Relaxed structures: Fm-3m SrCl2(111) on P4/nmm LaOF(101)

3 cells of SrCl2(111) on 2 of LaOF(101), with [11-2] along [010]; the film is strained by −4.2% and −4.8% in the plane and +6.5% along its normal. The learned potential PET-MAD placed the film on the substrate, for up to three pairs of terminations. DFT then relaxed up to 6 Å on each side of the interface, with the rest of the substrate held and the rest of the film rigid, and the same atoms of each slab alone.

The interface (30 Cl, 24 F, 24 La, 24 O and 15 Sr atoms), relaxed in r2SCAN+rVV10:
117
Lattice="-8.1174 0 0 -4.0587 -7.0767 0 0 0 53.76" pbc="T T F"
O -10.146 -5.754 6.78
O -6.087 -5.754 6.78
F -8.113 -2.167 6.796
F -4.054 -2.167 6.796
La -8.114 -6.723 7.462
La -4.055 -6.723 7.462
La -10.148 -3.556 7.669
La -6.089 -3.556 7.669
O -8.116 -4.578 8.42
O -4.058 -4.578 8.42
F -6.087 -1.022 8.451
F -2.028 -1.022 8.451
F -8.115 -6.931 10.023
F -4.056 -6.931 10.023
O -6.088 -3.411 10.038
O -2.029 -3.411 10.038
La -8.117 -4.425 10.773
La -4.059 -4.425 10.773
La -6.092 -1.215 10.992
La -2.033 -1.215 10.992
F -10.147 -5.773 11.72
F -6.088 -5.773 11.72
O -8.117 -2.234 11.72
O -4.059 -2.234 11.72
F -8.117 -4.609 13.382
F -4.059 -4.609 13.382
O -6.088 -1.071 13.382
O -2.029 -1.071 13.382
La -8.117 -2.098 14.102
La -4.059 -2.098 14.102
La -10.147 -5.956 14.325
La -6.088 -5.956 14.325
O -8.117 -6.983 15.045
O -4.059 -6.983 15.045
F -6.088 -3.445 15.045
F -2.029 -3.445 15.045
O -10.147 -5.819 16.707
O -6.088 -5.819 16.707
F -8.117 -2.281 16.707
F -4.059 -2.281 16.707
La -8.117 -6.847 17.427
La -4.059 -6.847 17.427
La -10.147 -3.628 17.65
La -6.088 -3.628 17.65
O -8.117 -4.656 18.37
O -4.059 -4.656 18.37
F -6.088 -1.117 18.37
F -2.029 -1.117 18.37
F -8.117 -7.03 20.032
F -4.059 -7.03 20.032
O -6.088 -3.492 20.032
O -2.029 -3.492 20.032
La -8.115 -4.526 20.76
La -4.061 -4.529 20.767
La -6.077 -1.291 20.962
La -2.043 -1.292 20.97
F -10.162 -5.871 21.689
F -6.069 -5.873 21.721
O -8.122 -2.314 21.731
O -4.057 -2.328 21.703
F -8.128 -4.886 23.277
F -4.04 -4.709 23.314
O -6.02 -1.107 23.317
O -2.106 -1.095 23.346
La -8.098 -2.148 24.038
La -4.09 -2.217 24.064
La -6.092 -6.119 24.335
La -10.144 -6.034 24.276
F -6.147 -3.653 24.567
F -10.107 -3.501 24.675
O -12.13 -7.033 24.819
O -4.138 -0.031 25.32
Cl -10.003 -4.788 27.299
Cl -5.879 -2.686 27.293
Cl -1.526 -0.161 27.378
Sr -4.397 -0.169 27.79
Sr -4.432 -4.905 28.794
Sr -8.484 -2.53 28.783
Cl -7.251 -5.041 29.616
Cl -3.167 -2.391 29.62
Cl -6.951 -0.19 29.661
Cl -4.43 -4.897 31.729
Cl -8.486 -2.545 31.728
Cl -4.414 -0.182 31.905
Sr -7.132 -4.9 32.889
Sr -3.073 -2.541 32.889
Sr -7.132 -0.182 32.889
Cl -9.843 -4.901 34.011
Cl -5.785 -2.542 34.011
Cl -1.726 -0.183 34.011
Cl -7.127 -4.901 36.046
Cl -3.068 -2.542 36.046
Cl -7.127 -0.183 36.046
Sr -9.838 -4.9 37.169
Sr -5.779 -2.541 37.169
Sr -1.72 -0.182 37.169
Cl -4.432 -4.901 38.291
Cl -8.49 -2.542 38.291
Cl -4.432 -0.183 38.291
Cl -9.833 -4.901 40.326
Cl -5.774 -2.542 40.326
Cl -1.716 -0.183 40.326
Sr -4.426 -4.9 41.449
Sr -8.485 -2.541 41.449
Sr -4.426 -0.182 41.449
Cl -7.135 -4.9 42.575
Cl -3.076 -2.541 42.575
Cl -7.135 -0.182 42.575
Cl -4.416 -4.902 44.586
Cl -8.475 -2.543 44.586
Cl -4.416 -0.184 44.586
Sr -7.127 -4.901 45.717
Sr -3.068 -2.542 45.717
Sr -7.127 -0.183 45.717
Cl -9.832 -4.899 46.951
Cl -5.773 -2.54 46.951
Cl -1.714 -0.181 46.951

The strained slab of Fm-3m SrCl2(111) alone (30 Cl and 15 Sr atoms), relaxed in r2SCAN+rVV10:
45
Lattice="-8.1174 0 0 -4.0587 -7.0767 0 0 0 33.6" pbc="T T F"
Cl -9.846 -4.898 7.02
Cl -5.783 -2.541 7.019
Cl -1.729 -0.18 7.019
Sr -8.493 -2.538 8.248
Sr -4.435 -4.898 8.253
Sr -4.435 -0.18 8.258
Cl -7.146 -4.897 9.383
Cl -3.084 -2.541 9.383
Cl -7.144 -0.18 9.383
Cl -4.426 -4.899 11.394
Cl -8.485 -2.539 11.393
Cl -4.426 -0.181 11.395
Sr -7.135 -4.899 12.519
Sr -3.076 -2.54 12.519
Sr -7.135 -0.181 12.519
Cl -9.846 -4.899 13.641
Cl -5.787 -2.54 13.641
Cl -1.729 -0.181 13.641
Cl -7.13 -4.899 15.677
Cl -3.071 -2.54 15.677
Cl -7.13 -0.181 15.677
Sr -9.841 -4.899 16.799
Sr -5.782 -2.54 16.799
Sr -1.723 -0.181 16.799
Cl -4.435 -4.899 17.921
Cl -8.493 -2.54 17.921
Cl -4.435 -0.181 17.921
Cl -9.836 -4.899 19.957
Cl -5.777 -2.54 19.957
Cl -1.718 -0.181 19.957
Sr -4.429 -4.899 21.079
Sr -8.488 -2.54 21.079
Sr -4.429 -0.181 21.079
Cl -7.138 -4.899 22.206
Cl -3.079 -2.54 22.206
Cl -7.138 -0.181 22.206
Cl -4.419 -4.9 24.216
Cl -8.478 -2.541 24.216
Cl -4.419 -0.182 24.216
Sr -7.13 -4.9 25.348
Sr -3.071 -2.541 25.348
Sr -7.13 -0.182 25.348
Cl -9.834 -4.897 26.581
Cl -5.776 -2.539 26.581
Cl -1.717 -0.18 26.581
